Relaxed surfaces of ZnAs2O4 (P42/mbc)

Miller indices refer to the conventional cell with roughly a = 8.3 Å, c = 5.6 Å. A slab's termination, or an adsorbate's site, needn't be the most stable one. Unless it was free, the lattice is the bulk crystal's, which may come from another functional.

A (201) slab (32 As, 64 O and 16 Zn atoms), relaxed in r2SCAN+rVV10:
112
Lattice="8.3408 0 0 0 14.0219 0 0 0 28.1653" pbc="T T F"
As 3.915 6.494 7.054
As 0.256 13.505 7.054
O 1.62 0.573 7.493
O 2.55 7.584 7.493
O 5.292 1.791 7.889
O 7.22 8.802 7.889
O 3.528 5.069 8.032
O 0.643 12.08 8.032
O 7.319 0.073 8.24
O 5.193 7.084 8.24
Zn 4.189 3.256 8.32
Zn 8.322 10.267 8.32
As 6.943 1.868 8.361
As 5.568 8.879 8.361
As 2.48 0.594 9.091
As 1.69 7.605 9.091
O 2.593 2.475 9.352
O 1.577 9.486 9.352
O 5.359 3.995 9.778
O 7.153 11.006 9.778
Zn 4.168 5.598 9.922
Zn 0.002 12.609 9.922
O 1.103 0.251 10.054
O 3.067 7.262 10.054
O 6.819 1.855 10.266
As 1.42 3.581 10.325
O 5.692 8.866 10.266
As 2.751 10.592 10.325
O 2.687 4.647 11.138
O 1.483 11.658 11.138
As 5.671 2.977 11.158
As 6.84 9.988 11.158
Zn 8.327 0.905 11.547
Zn 4.184 7.916 11.547
O 5.13 6.13 11.595
O 7.381 13.141 11.595
O 1.165 2.542 11.682
O 3.006 9.552 11.682
As 6.842 5.981 11.837
As 5.669 12.992 11.837
O 6.876 4.138 11.988
O 5.635 11.149 11.988
O 2.753 6.936 12.944
O 1.417 13.947 12.944
As 2.651 5.094 12.971
As 1.519 12.105 12.971
O 7.17 1.554 13.067
O 5.341 8.565 13.067
Zn 0.019 3.179 13.249
O 0.927 4.986 13.166
Zn 4.151 10.19 13.249
O 3.243 11.997 13.166
As 2.689 1.049 13.695
O 6.83 6.394 13.657
As 1.481 8.06 13.695
O 5.682 13.405 13.657
As 6.86 0.569 14.471
O 1.511 2.236 14.508
As 5.651 7.58 14.471
O 2.659 9.247 14.508
Zn 8.321 5.45 14.917
Zn 4.19 12.461 14.917
O 7.414 3.643 14.999
O 5.097 10.654 14.999
O 3 0.064 15.098
O 1.171 7.075 15.098
O 5.587 1.694 15.222
As 5.689 3.536 15.194
O 6.924 8.704 15.222
As 6.822 10.546 15.194
O 1.464 4.492 16.177
O 2.706 11.503 16.177
As 1.499 2.649 16.328
As 2.672 9.66 16.328
O 7.176 6.088 16.484
O 5.335 13.099 16.484
Zn 4.156 0.713 16.618
O 3.211 2.499 16.571
Zn 0.014 7.724 16.618
O 0.959 9.51 16.571
O 5.654 3.982 17.027
As 2.67 5.652 17.007
O 6.857 10.993 17.027
As 1.5 12.663 17.007
As 6.921 5.048 17.841
As 5.59 12.059 17.841
O 1.522 6.774 17.9
O 2.649 13.785 17.9
O 5.274 1.368 18.111
O 7.238 8.378 18.111
Zn 4.172 3.032 18.244
Zn 8.339 10.043 18.244
O 2.982 4.635 18.387
O 1.188 11.646 18.387
O 5.747 6.154 18.814
O 6.764 13.165 18.814
As 6.65 1.024 19.074
As 5.861 8.035 19.074
Zn 4.152 5.373 19.845
As 1.398 6.762 19.804
Zn 0.018 12.384 19.845
As 2.772 13.773 19.804
O 3.148 1.545 19.926
O 1.022 8.556 19.926
O 4.813 3.561 20.133
O 7.698 10.572 20.133
O 3.049 6.838 20.276
O 1.121 13.849 20.276
O 5.791 1.045 20.672
O 6.72 8.056 20.672
As 4.426 2.135 21.111
As 8.085 9.146 21.111

A (110) slab (16 As, 32 O and 8 Zn atoms), relaxed in r2SCAN+rVV10 with the first 16 atoms held:
56
Lattice="5.6357 0 0 0 11.7956 0 0 0 27.265" pbc="T T F"
As 2.818 6.013 11.517
As 0 11.68 11.517
O 0 2.737 12.125
O 2.818 3.161 12.125
O 1.409 8.847 12.868
O 4.227 8.847 12.868
As 2.818 2.116 13.517
As 0 3.782 13.517
As 0 8.014 13.748
As 2.818 9.68 13.748
O 1.409 2.949 14.397
O 4.227 2.949 14.397
O 2.818 8.635 15.14
O 0 9.059 15.14
As 0 0.115 15.748
As 2.818 5.782 15.748
O 1.409 2.949 6.972
O 4.227 2.949 6.972
As 0 2.178 7.804
As 2.818 3.72 7.804
O 2.818 2.696 9.268
O 0 3.201 9.268
As 0 5.934 9.753
As 2.818 11.759 9.753
O 2.818 7.441 10.496
O 0 10.252 10.496
Zn 1.409 2.949 10.646
Zn 4.227 2.949 10.646
O 0 7.468 10.611
O 2.818 10.225 10.611
O 1.424 0.735 10.709
O 4.211 0.735 10.709
O 1.394 5.163 10.709
O 4.242 5.163 10.709
Zn 1.409 8.847 10.774
Zn 4.227 8.847 10.774
Zn 1.409 2.949 16.491
Zn 4.227 2.949 16.491
O 1.394 6.633 16.556
O 4.242 6.633 16.556
Zn 1.409 8.847 16.619
Zn 4.227 8.847 16.619
O 1.424 11.061 16.556
O 4.211 11.061 16.556
O 2.818 1.57 16.654
O 0 4.328 16.654
O 0 1.543 16.769
O 2.818 4.355 16.769
As 2.818 0.036 17.512
As 0 5.862 17.512
O 0 8.594 17.997
O 2.818 9.099 17.997
As 2.818 8.076 19.461
As 0 9.618 19.461
O 1.409 8.847 20.293
O 4.227 8.847 20.293

A (100) slab (16 As, 32 O and 8 Zn atoms), relaxed in r2SCAN+rVV10:
56
Lattice="5.6357 0 0 0 8.3408 0 0 0 31.7029" pbc="T T F"
O 1.408 6.596 6.82
O 4.227 6.596 6.82
As 0 5.463 6.891
As 2.818 6.621 7.947
O 2.818 4.886 8.404
O 0 5.232 8.667
Zn 1.412 4.29 9.644
Zn 4.224 4.29 9.644
O 0 3.017 10.379
O 2.818 3.247 10.65
As 2.818 1.537 10.959
O 1.405 5.734 11.19
O 4.231 5.734 11.19
As 0 6.959 11.185
As 0 2.768 12.104
O 1.407 1.553 12.171
O 4.229 1.553 12.171
As 2.818 5.788 12.397
O 2.818 7.507 12.62
O 0 7.231 12.902
Zn 1.407 0.068 13.762
Zn 4.229 0.068 13.762
O 0 1.234 14.631
O 2.818 0.937 14.923
As 2.818 2.659 15.18
As 0 5.648 15.348
O 1.41 6.858 15.312
O 4.226 6.858 15.312
As 0 1.478 16.355
O 1.41 2.688 16.391
O 4.226 2.688 16.391
As 2.818 6.83 16.523
O 2.818 5.107 16.78
O 0 5.404 17.072
Zn 1.407 4.239 17.941
Zn 4.229 4.239 17.941
O 0 3.06 18.801
O 2.818 3.337 19.083
As 2.818 1.617 19.306
O 1.407 5.724 19.532
O 4.229 5.724 19.532
As 0 6.938 19.599
O 1.405 1.564 20.513
O 4.231 1.564 20.513
As 0 2.788 20.518
As 2.818 5.708 20.744
O 2.818 7.417 21.053
O 0 7.187 21.323
Zn 1.412 0.12 22.059
Zn 4.224 0.12 22.059
O 0 1.062 23.036
O 2.818 0.716 23.298
As 2.818 2.45 23.756
As 0 1.293 24.812
O 1.408 2.426 24.883
O 4.227 2.426 24.883
